Relaxed point defects in SiC (P3m1)

Each is one defect in a periodic cell, named by the atoms that it adds and removes. Nearby atoms may have rearranged, and its site needn't be the most stable one. Unless it was free, the lattice is the bulk crystal's, which may come from another functional.

One interstitial Na atom (C126NaSi126, atomic moments summing to 0.2 μB), loosely relaxed in r2SCAN:
253
Lattice="9.2364 0 0 4.6182 7.9989 0 0 0 35.2431" pbc="T T T"
Si 4.618 2.661 0.012
Si 7.696 2.67 0.025
Si 10.775 2.669 0.023
Si 6.164 5.323 0.024
Si 9.236 5.327 0.032
Si 12.309 5.324 0.024
Si 4.618 7.994 0.02
Si 7.703 7.989 0.023
Si 10.769 7.991 0.025
C 0.002 0 1.9
C 1.541 2.668 1.904
C 4.62 2.666 1.898
C 7.698 2.668 1.905
C 3.079 5.331 1.905
C 6.161 5.332 1.905
C 9.239 5.333 1.911
C 7.7 7.998 1.904
C 10.776 7.998 1.905
Si 3.084 1.781 2.533
Si 6.161 1.781 2.533
Si 9.24 1.781 2.534
Si 4.622 4.446 2.533
Si 7.702 4.447 2.539
Si 10.78 4.447 2.539
Si 6.162 7.113 2.534
Si 9.241 7.113 2.539
Si 12.319 7.113 2.534
C 3.088 1.788 4.424
C 6.166 1.788 4.424
C 9.245 1.788 4.424
C 4.627 4.454 4.424
C 7.706 4.454 4.427
C 10.785 4.454 4.428
C 6.166 7.121 4.424
C 9.245 7.121 4.427
C 12.324 7.12 4.424
Si 0.006 0.007 5.049
Si 4.624 2.674 5.049
Si 3.085 0.008 5.05
Si 6.164 0.008 5.05
Si 1.546 2.673 5.05
Si 7.703 2.674 5.05
Si 3.085 5.34 5.05
Si 6.163 5.34 5.05
Si 9.243 5.34 5.052
C 0.006 0.006 6.934
C 3.085 0.006 6.934
C 6.164 0.006 6.935
C 1.546 2.672 6.935
C 4.624 2.672 6.934
C 7.703 2.672 6.934
C 3.086 5.338 6.935
C 6.164 5.339 6.935
C 9.243 5.338 6.936
Si 1.543 0.892 7.561
Si 4.622 0.892 7.561
Si 7.701 0.892 7.561
Si 3.083 3.559 7.561
Si 6.161 3.559 7.561
Si 9.24 3.558 7.561
Si 4.622 6.225 7.561
Si 7.701 6.225 7.561
Si 10.78 6.225 7.561
C 1.541 0.89 9.446
C 4.62 0.89 9.446
C 7.699 0.89 9.446
C 3.081 3.556 9.446
C 6.16 3.556 9.446
C 9.238 3.556 9.446
C 4.62 6.223 9.446
C 7.699 6.223 9.446
C 10.778 6.223 9.446
Si 3.079 1.776 10.072
Si 6.157 1.777 10.072
Si 9.236 1.776 10.072
Si 4.618 4.443 10.072
Si 7.697 4.443 10.072
Si 10.776 4.443 10.072
Si 6.157 7.109 10.072
Si 9.236 7.109 10.072
Si 12.315 7.109 10.072
C 3.075 1.773 11.957
C 6.154 1.773 11.957
C 9.233 1.773 11.957
C 4.615 4.439 11.957
C 7.694 4.439 11.956
C 10.772 4.439 11.957
C 6.154 7.106 11.957
C 9.233 7.106 11.956
C 12.312 7.106 11.957
Si 4.613 2.66 12.588
Si 7.691 2.66 12.588
Si 10.77 2.66 12.588
Si 6.152 5.326 12.588
Si 9.231 5.326 12.587
Si 12.31 5.326 12.588
Si 7.692 7.992 12.588
Si 10.77 7.992 12.588
Si 13.849 7.992 12.588
C 4.609 2.656 14.479
C 7.687 2.656 14.478
C 10.766 2.656 14.479
C 6.148 5.322 14.478
C 9.227 5.322 14.478
C 12.306 5.322 14.479
C 7.687 7.989 14.478
C 10.766 7.989 14.478
C 13.845 7.989 14.479
Si 3.072 1.77 15.103
Si 6.151 1.77 15.103
Si 9.229 1.77 15.103
Si 4.611 4.436 15.103
Si 7.69 4.436 15.103
Si 10.769 4.436 15.103
Si 6.151 7.102 15.103
Si 9.229 7.102 15.103
Si 12.308 7.103 15.103
C 3.074 1.773 16.988
C 6.153 1.773 16.988
C 9.231 1.773 16.988
C 4.613 4.44 16.988
C 7.692 4.44 16.988
C 10.771 4.44 16.988
C 6.152 7.106 16.988
C 9.231 7.106 16.988
C 12.31 7.106 16.988
Si 1.537 0.887 17.613
Si 4.615 0.887 17.614
Si 7.694 0.887 17.614
Si 3.076 3.553 17.614
Si 6.155 3.553 17.614
Si 9.234 3.553 17.613
Si 4.615 6.22 17.614
Si 7.694 6.22 17.613
Si 10.773 6.22 17.613
C 1.54 0.892 19.499
C 4.619 0.892 19.5
C 7.698 0.892 19.5
C 3.079 3.559 19.5
C 6.158 3.558 19.501
C 9.237 3.558 19.5
C 4.619 6.225 19.5
C 7.697 6.225 19.5
C 10.776 6.225 19.5
Si 0.003 0.006 20.124
Si 3.081 0.006 20.123
Si 6.16 0.006 20.123
Si 1.542 2.671 20.123
Si 4.621 2.672 20.124
Si 7.7 2.671 20.124
Si 3.082 5.339 20.123
Si 6.16 5.339 20.124
Si 9.239 5.338 20.122
C 3.082 0.01 22.01
C 6.162 0.01 22.01
C 9.241 0.009 22.013
C 1.544 2.675 22.01
C 4.622 2.675 22.011
C 7.701 2.675 22.011
C 3.084 5.342 22.011
C 6.161 5.342 22.011
C 9.24 5.342 22.01
Si 3.085 1.79 22.64
Si 6.163 1.79 22.64
Si 9.243 1.79 22.64
Si 4.624 4.455 22.64
Si 7.702 4.455 22.636
Si 10.784 4.455 22.636
Si 6.164 7.122 22.64
Si 9.243 7.124 22.636
Si 12.321 7.122 22.64
C 3.086 1.795 24.535
C 6.163 1.795 24.535
C 9.244 1.795 24.536
C 4.625 4.459 24.535
C 7.703 4.46 24.528
C 10.785 4.459 24.528
C 6.166 7.127 24.536
C 9.243 7.129 24.528
C 12.321 7.126 24.535
Si 9.242 5.346 25.131
Si 3.085 0.015 25.153
Si 6.161 0.015 25.154
Si 9.24 0.012 25.157
Si 4.622 2.68 25.162
Si 7.699 2.679 25.153
Si 10.783 2.68 25.153
Si 6.16 5.343 25.153
Si 12.32 5.344 25.154
C 3.081 0.005 27.046
C 6.155 0.006 27.047
C 9.236 0.005 27.047
C 7.697 2.676 27.045
C 10.776 2.676 27.046
C 6.161 5.336 27.045
C 9.237 5.339 27.008
C 12.313 5.337 27.047
C 4.619 2.673 27.055
Si 9.231 3.572 27.637
Si 7.705 6.215 27.636
Si 10.762 6.218 27.632
Si 1.534 0.891 27.665
Si 4.616 0.892 27.671
Si 7.696 0.895 27.661
Si 3.077 3.558 27.672
Si 6.158 3.559 27.672
Si 4.619 6.223 27.66
C 9.231 3.616 29.528
C 7.747 6.185 29.525
C 10.718 6.186 29.524
C 1.54 0.889 29.566
C 4.613 0.881 29.571
C 7.685 0.889 29.564
C 3.07 3.552 29.571
C 6.156 3.553 29.573
C 4.613 6.209 29.564
Si 9.23 1.917 30.111
Si 6.279 7.029 30.111
Si 12.182 7.028 30.116
Si 3.077 1.771 30.205
Si 6.143 1.77 30.204
Si 4.609 4.427 30.204
Si 7.689 4.435 30.2
Si 10.77 4.434 30.202
Si 9.23 7.103 30.202
Na 4.612 7.988 31.134
C 3.085 1.764 32.106
C 6.133 1.764 32.106
C 9.225 1.818 32.122
C 4.609 4.404 32.105
C 7.69 4.423 32.1
C 10.765 4.423 32.101
C 6.198 7.056 32.118
C 9.228 7.084 32.1
C 12.26 7.06 32.119
Si 4.612 0.869 32.739
Si 3.071 3.538 32.739
Si 6.153 3.538 32.738
Si 1.588 0.904 32.784
Si 7.636 0.906 32.785
Si 9.231 3.563 32.755
Si 4.613 6.139 32.783
Si 7.712 6.193 32.755
Si 10.75 6.192 32.755
C 1.541 0.883 34.646
C 4.615 0.879 34.626
C 7.689 0.885 34.646
C 3.074 3.548 34.626
C 6.156 3.548 34.626
C 9.233 3.554 34.638
C 4.616 6.208 34.645
C 7.7 6.209 34.638
C 10.767 6.21 34.638

One interstitial Li atom (C126LiSi126, charge +1), relaxed in r2SCAN:
253
Lattice="9.2364 0 0 4.6182 7.9989 0 0 0 35.2431" pbc="T T T"
C 3.082 -0.001 1.88
C 1.542 2.667 1.88
C 4.622 2.667 1.88
C 7.7 2.668 1.873
C 3.082 5.335 1.875
C 6.162 5.332 1.874
C 9.238 5.332 1.873
C 4.62 7.998 1.876
C 10.78 7.998 1.875
Si 3.085 1.78 2.493
Si 6.168 1.778 2.491
Si 9.237 1.778 2.492
Si 7.703 4.447 2.501
Si 4.624 4.452 2.493
Si 10.781 4.452 2.492
Si 6.16 7.109 2.493
Si 9.247 7.109 2.493
Si 12.321 7.113 2.504
C 3.089 1.784 4.401
C 6.181 1.78 4.395
C 9.234 1.781 4.396
C 4.631 4.465 4.397
C 7.708 4.45 4.406
C 10.783 4.465 4.396
C 6.158 7.107 4.397
C 9.257 7.108 4.396
C 12.326 7.117 4.408
Si 0.006 0.004 5.031
Si 6.168 0.004 5.03
Si 4.681 2.703 4.98
Si 7.704 2.672 5.031
Si 10.729 2.704 4.98
Si 3.086 5.341 5.031
Si 6.168 5.336 5.032
Si 9.242 5.337 5.031
Si 7.705 7.939 4.981
Li 3.09 1.785 6.297
C 3.086 0 6.925
C 9.233 0 6.924
C 4.629 2.673 6.924
C 7.706 2.671 6.921
C 10.779 2.674 6.925
C 6.165 5.337 6.923
C 9.245 5.339 6.923
C 12.325 5.352 6.925
C 10.796 7.997 6.923
Si 1.491 0.861 7.605
Si 4.681 0.858 7.606
Si 7.703 0.895 7.56
Si 3.083 3.625 7.607
Si 6.171 3.561 7.562
Si 9.234 3.563 7.563
Si 4.627 6.226 7.561
Si 7.702 6.216 7.562
Si 10.781 6.224 7.561
C 7.702 0.892 9.443
C 6.161 3.556 9.443
C 9.242 3.557 9.444
C 4.623 6.223 9.443
C 7.702 6.224 9.444
C 10.78 6.223 9.443
C 1.539 0.888 9.461
C 4.629 0.887 9.462
C 3.084 3.564 9.463
Si 3.081 1.778 10.083
Si 6.167 1.78 10.088
Si 9.232 1.781 10.089
Si 4.627 4.449 10.089
Si 7.699 4.443 10.082
Si 10.773 4.448 10.09
Si 6.159 7.103 10.088
Si 9.24 7.103 10.088
Si 12.318 7.111 10.079
C 3.078 1.775 11.958
C 6.158 1.776 11.962
C 9.234 1.776 11.963
C 4.619 4.442 11.963
C 7.696 4.442 11.96
C 10.774 4.442 11.964
C 6.157 7.106 11.962
C 9.235 7.106 11.962
C 12.314 7.108 11.957
Si 1.536 2.662 12.6
Si 4.615 2.662 12.6
Si 7.694 2.663 12.602
Si 6.155 5.328 12.603
Si 9.233 5.328 12.603
Si 12.313 5.33 12.601
Si 7.694 7.994 12.6
Si 10.774 7.994 12.599
Si 13.851 7.994 12.6
C 4.61 2.659 14.485
C 7.689 2.66 14.486
C 10.768 2.659 14.485
C 6.151 5.324 14.487
C 9.228 5.325 14.487
C 12.308 5.325 14.485
C 7.69 7.992 14.484
C 10.768 7.991 14.484
C 13.847 7.991 14.485
Si 3.074 1.772 15.116
Si 6.152 1.772 15.116
Si 9.231 1.772 15.117
Si 4.613 4.438 15.118
Si 7.692 4.438 15.12
Si 10.771 4.438 15.117
Si 6.153 7.105 15.117
Si 9.232 7.105 15.117
Si 12.31 7.105 15.116
C 3.075 1.774 16.997
C 6.154 1.774 16.997
C 9.233 1.773 16.997
C 4.615 4.44 16.998
C 7.694 4.44 17
C 10.772 4.44 16.998
C 6.154 7.106 16.997
C 9.233 7.106 16.997
C 12.312 7.106 16.997
Si 1.538 0.887 17.629
Si 4.617 0.887 17.628
Si 7.695 0.887 17.629
Si 3.078 3.553 17.629
Si 6.156 3.553 17.63
Si 9.236 3.553 17.629
Si 4.617 6.22 17.629
Si 7.696 6.22 17.629
Si 10.775 6.22 17.629
C 1.541 0.889 19.512
C 4.62 0.889 19.512
C 7.699 0.889 19.513
C 3.081 3.556 19.513
C 6.16 3.556 19.513
C 9.238 3.556 19.513
C 4.62 6.222 19.513
C 7.699 6.222 19.513
C 10.778 6.222 19.512
Si 0.004 0.002 20.14
Si 3.083 0.002 20.14
Si 6.161 0.002 20.14
Si 1.543 2.669 20.14
Si 4.622 2.669 20.14
Si 7.701 2.669 20.14
Si 3.083 5.335 20.14
Si 6.162 5.335 20.141
Si 9.241 5.335 20.14
C 0.006 0.004 22.026
C 3.085 0.004 22.026
C 6.163 0.004 22.025
C 1.545 2.67 22.025
C 4.624 2.67 22.026
C 7.703 2.67 22.026
C 3.084 5.336 22.026
C 6.163 5.336 22.026
C 9.242 5.337 22.026
Si 3.086 1.783 22.656
Si 6.165 1.783 22.656
Si 9.244 1.783 22.656
Si 4.626 4.449 22.656
Si 7.705 4.449 22.656
Si 10.783 4.449 22.656
Si 6.165 7.116 22.656
Si 9.244 7.116 22.656
Si 12.323 7.116 22.656
C 3.086 1.783 24.549
C 6.165 1.784 24.55
C 9.244 1.783 24.55
C 4.626 4.45 24.55
C 7.705 4.45 24.55
C 10.784 4.45 24.55
C 6.165 7.116 24.55
C 9.244 7.116 24.55
C 12.323 7.116 24.55
Si 0.005 0.004 25.171
Si 3.084 0.003 25.17
Si 6.163 0.004 25.171
Si 1.544 2.67 25.17
Si 4.623 2.67 25.171
Si 7.702 2.67 25.171
Si 3.084 5.336 25.171
Si 6.162 5.336 25.171
Si 9.241 5.336 25.17
C 0.001 0 27.061
C 3.079 -0.001 27.061
C 6.158 0 27.061
C 1.54 2.666 27.061
C 4.619 2.666 27.061
C 7.698 2.666 27.061
C 3.08 5.332 27.061
C 6.158 5.332 27.061
C 9.237 5.332 27.061
Si 1.537 0.886 27.682
Si 4.616 0.886 27.682
Si 7.695 0.886 27.682
Si 3.077 3.552 27.682
Si 6.155 3.552 27.682
Si 9.234 3.553 27.682
Si 4.616 6.219 27.683
Si 7.695 6.218 27.682
Si 10.774 6.219 27.682
C 1.535 0.883 29.573
C 4.614 0.883 29.573
C 7.693 0.883 29.573
C 3.074 3.55 29.573
C 6.153 3.55 29.574
C 9.232 3.55 29.573
C 4.614 6.216 29.574
C 7.692 6.216 29.574
C 10.772 6.216 29.573
Si 3.072 1.77 30.196
Si 6.151 1.77 30.196
Si 9.23 1.77 30.196
Si 4.611 4.436 30.197
Si 7.69 4.436 30.197
Si 10.769 4.436 30.196
Si 6.151 7.103 30.197
Si 9.23 7.103 30.196
Si 12.309 7.103 30.196
C 3.071 1.768 32.095
C 6.15 1.768 32.095
C 9.229 1.768 32.095
C 4.61 4.435 32.095
C 7.689 4.435 32.096
C 10.768 4.435 32.095
C 6.149 7.101 32.095
C 9.229 7.102 32.095
C 12.307 7.101 32.095
Si 1.535 0.882 32.709
Si 4.613 0.882 32.709
Si 7.692 0.882 32.709
Si 3.074 3.548 32.709
Si 6.152 3.548 32.708
Si 9.232 3.548 32.708
Si 4.613 6.215 32.709
Si 7.692 6.216 32.709
Si 10.771 6.215 32.708
C 1.536 0.884 34.607
C 4.615 0.884 34.606
C 7.694 0.884 34.604
C 9.233 3.55 34.604
C 3.076 3.55 34.607
C 6.154 3.55 34.604
C 4.616 6.216 34.605
C 7.694 6.217 34.605
C 10.772 6.216 34.604
Si 1.539 2.664 35.222
Si 4.619 2.664 35.221
Si 7.697 2.664 35.22
Si 3.079 5.332 35.221
Si 6.158 5.33 35.221
Si 9.236 5.33 35.22
Si 4.617 7.996 35.221
Si 7.697 7.996 35.221
Si 10.777 7.996 35.22

One interstitial Li atom (C126LiSi126, charge -1), relaxed in r2SCAN:
253
Lattice="9.2364 0 0 4.6182 7.9989 0 0 0 35.2431" pbc="T T T"
Si 3.078 0.005 -0.002
Si 6.157 0.005 -0.002
Si 9.236 0.005 -0.002
Si 4.618 2.672 -0.002
Si 7.696 2.672 -0.002
Si 10.775 2.672 -0.002
Si 6.157 5.338 -0.002
Si 9.236 5.338 -0.002
Si 12.315 5.338 -0.002
C 3.081 0.007 1.883
C 6.16 0.007 1.883
C 9.239 0.007 1.883
C 4.62 2.673 1.883
C 7.699 2.673 1.883
C 10.778 2.673 1.883
C 6.16 5.339 1.883
C 9.239 5.339 1.883
C 12.317 5.339 1.883
Si 3.083 1.786 2.519
Si 6.162 1.786 2.519
Si 9.241 1.786 2.519
Si 4.623 4.453 2.519
Si 7.701 4.453 2.519
Si 10.78 4.453 2.519
Si 6.162 7.119 2.519
Si 9.241 7.119 2.519
Si 12.32 7.119 2.518
C 3.087 1.79 4.409
C 6.166 1.79 4.408
C 9.245 1.79 4.408
C 4.627 4.456 4.408
C 7.706 4.456 4.408
C 10.784 4.456 4.409
C 6.166 7.122 4.408
C 9.245 7.122 4.409
C 12.324 7.122 4.408
Si 0.006 0.009 5.039
Si 3.084 0.009 5.04
Si 6.164 0.009 5.039
Si 1.545 2.675 5.04
Si 4.624 2.675 5.04
Si 7.703 2.675 5.039
Si 3.085 5.341 5.039
Si 6.164 5.342 5.039
Si 9.242 5.342 5.04
C 0.006 0.004 6.922
C 3.085 0.004 6.922
C 6.163 0.004 6.922
C 1.546 2.67 6.922
C 4.624 2.67 6.922
C 7.703 2.67 6.922
C 3.085 5.336 6.922
C 6.163 5.336 6.922
C 9.243 5.336 6.922
Si 1.543 0.889 7.552
Si 4.622 0.889 7.552
Si 7.7 0.889 7.552
Si 3.082 3.555 7.553
Si 6.161 3.555 7.552
Si 9.24 3.555 7.551
Si 4.621 6.221 7.552
Si 7.701 6.221 7.551
Si 10.78 6.221 7.552
C 1.541 0.881 9.436
C 4.62 0.88 9.436
C 7.698 0.881 9.435
C 3.08 3.546 9.436
C 6.159 3.546 9.435
C 9.238 3.546 9.435
C 4.62 6.213 9.435
C 7.699 6.213 9.435
C 10.778 6.213 9.436
Si 3.079 1.766 10.063
Si 6.157 1.766 10.062
Si 9.236 1.766 10.062
Si 4.618 4.433 10.062
Si 7.696 4.432 10.059
Si 10.776 4.432 10.062
Si 6.157 7.099 10.061
Si 9.236 7.099 10.061
Si 12.315 7.099 10.061
C 3.075 1.757 11.95
C 6.153 1.757 11.948
C 9.233 1.757 11.948
C 4.614 4.423 11.948
C 7.693 4.423 11.944
C 10.772 4.423 11.948
C 6.154 7.09 11.948
C 9.233 7.09 11.948
C 12.311 7.09 11.948
Si 1.534 2.641 12.581
Si 4.612 2.641 12.581
Si 7.691 2.642 12.577
Si 3.073 5.308 12.58
Si 6.153 5.307 12.576
Si 9.229 5.306 12.576
Si 4.612 7.973 12.579
Si 7.691 7.973 12.58
Si 10.77 7.973 12.58
C 1.53 2.626 14.475
C 4.609 2.626 14.475
C 7.687 2.628 14.467
C 3.069 5.293 14.473
C 6.15 5.29 14.466
C 9.226 5.29 14.466
C 4.608 7.958 14.472
C 7.688 7.958 14.473
C 10.767 7.958 14.472
Si 3.072 1.741 15.094
Si 6.155 1.743 15.093
Si 9.226 1.744 15.093
Si 4.614 4.411 15.093
Si 7.691 4.409 15.099
Si 10.765 4.411 15.093
Si 6.151 7.07 15.091
Si 9.23 7.069 15.092
Si 12.308 7.075 15.102
C 3.075 1.753 16.985
C 6.167 1.757 16.98
C 9.22 1.759 16.979
C 4.624 4.43 16.98
C 7.693 4.419 16.987
C 10.761 4.429 16.98
C 6.152 7.072 16.978
C 9.234 7.072 16.979
C 12.311 7.086 16.989
Si 1.481 0.835 17.572
Si 4.673 0.835 17.572
Si 7.697 0.867 17.62
Si 6.159 3.537 17.619
Si 9.229 3.536 17.617
Si 3.077 3.601 17.573
Si 4.617 6.205 17.619
Si 7.693 6.196 17.616
Si 10.776 6.204 17.619
Li 3.077 1.765 18.879
C 1.537 0.88 19.511
C 4.624 0.88 19.511
C 7.698 0.884 19.508
C 3.08 3.553 19.513
C 6.17 3.555 19.508
C 9.225 3.556 19.508
C 4.621 6.213 19.507
C 7.698 6.2 19.508
C 10.775 6.213 19.506
Si 7.698 2.662 20.134
Si 6.157 5.33 20.135
Si 9.242 5.332 20.139
Si 12.318 5.34 20.138
Si 10.786 7.993 20.136
Si 13.847 7.992 20.134
Si 4.674 2.697 20.181
Si 10.724 2.701 20.184
Si 7.703 7.932 20.183
C 3.084 0.01 22.047
C 6.161 0.017 22.028
C 9.243 0.017 22.027
C 4.627 2.684 22.047
C 7.701 2.682 22.028
C 10.775 2.685 22.048
C 6.162 5.348 22.028
C 9.241 5.348 22.03
C 12.32 5.347 22.03
Si 3.084 1.797 22.66
Si 6.17 1.795 22.662
Si 9.237 1.795 22.663
Si 4.625 4.47 22.662
Si 7.704 4.464 22.656
Si 10.781 4.471 22.663
Si 6.159 7.126 22.663
Si 9.248 7.126 22.662
Si 12.322 7.131 22.653
C 3.086 1.814 24.557
C 6.167 1.813 24.559
C 9.243 1.813 24.56
C 4.626 4.482 24.559
C 7.705 4.48 24.556
C 10.784 4.482 24.56
C 6.164 7.145 24.559
C 9.246 7.146 24.559
C 12.323 7.147 24.554
Si 3.084 0.03 25.178
Si 6.164 0.031 25.179
Si 9.24 0.031 25.179
Si 4.624 2.698 25.178
Si 7.702 2.698 25.18
Si 10.78 2.698 25.179
Si 6.163 5.364 25.179
Si 9.241 5.364 25.18
Si 12.32 5.366 25.179
C 3.08 0.019 27.07
C 6.159 0.018 27.07
C 9.237 0.018 27.071
C 4.619 2.684 27.07
C 7.698 2.684 27.071
C 10.777 2.685 27.071
C 6.159 5.351 27.071
C 9.238 5.351 27.071
C 12.316 5.351 27.071
Si 1.538 0.904 27.692
Si 4.617 0.904 27.692
Si 7.695 0.904 27.693
Si 3.077 3.571 27.692
Si 6.156 3.57 27.692
Si 9.234 3.571 27.692
Si 4.617 6.237 27.693
Si 7.695 6.237 27.692
Si 10.774 6.237 27.693
C 1.537 0.899 29.582
C 4.615 0.899 29.582
C 7.694 0.899 29.582
C 3.076 3.565 29.582
C 6.154 3.565 29.582
C 9.233 3.565 29.582
C 4.615 6.231 29.582
C 7.694 6.232 29.582
C 10.773 6.231 29.583
Si 3.074 1.785 30.209
Si 6.152 1.785 30.209
Si 9.231 1.785 30.209
Si 4.613 4.451 30.209
Si 7.691 4.451 30.208
Si 10.77 4.451 30.209
Si 6.152 7.117 30.208
Si 9.231 7.117 30.209
Si 12.31 7.118 30.209
C 3.072 1.779 32.104
C 6.15 1.779 32.104
C 9.229 1.779 32.104
C 4.611 4.445 32.103
C 7.69 4.445 32.103
C 10.768 4.445 32.104
C 6.15 7.112 32.104
C 9.229 7.112 32.104
C 12.308 7.112 32.104
Si 1.535 0.892 32.726
Si 4.614 0.892 32.727
Si 7.692 0.892 32.726
Si 3.074 3.559 32.727
Si 6.153 3.559 32.726
Si 9.232 3.559 32.726
Si 4.614 6.225 32.726
Si 7.693 6.225 32.726
Si 10.771 6.225 32.726
C 1.536 0.892 34.613
C 4.615 0.892 34.614
C 7.694 0.892 34.613
C 3.075 3.558 34.614
C 6.154 3.558 34.613
C 9.233 3.558 34.613
C 4.615 6.225 34.613
C 7.694 6.225 34.613
C 10.772 6.225 34.613
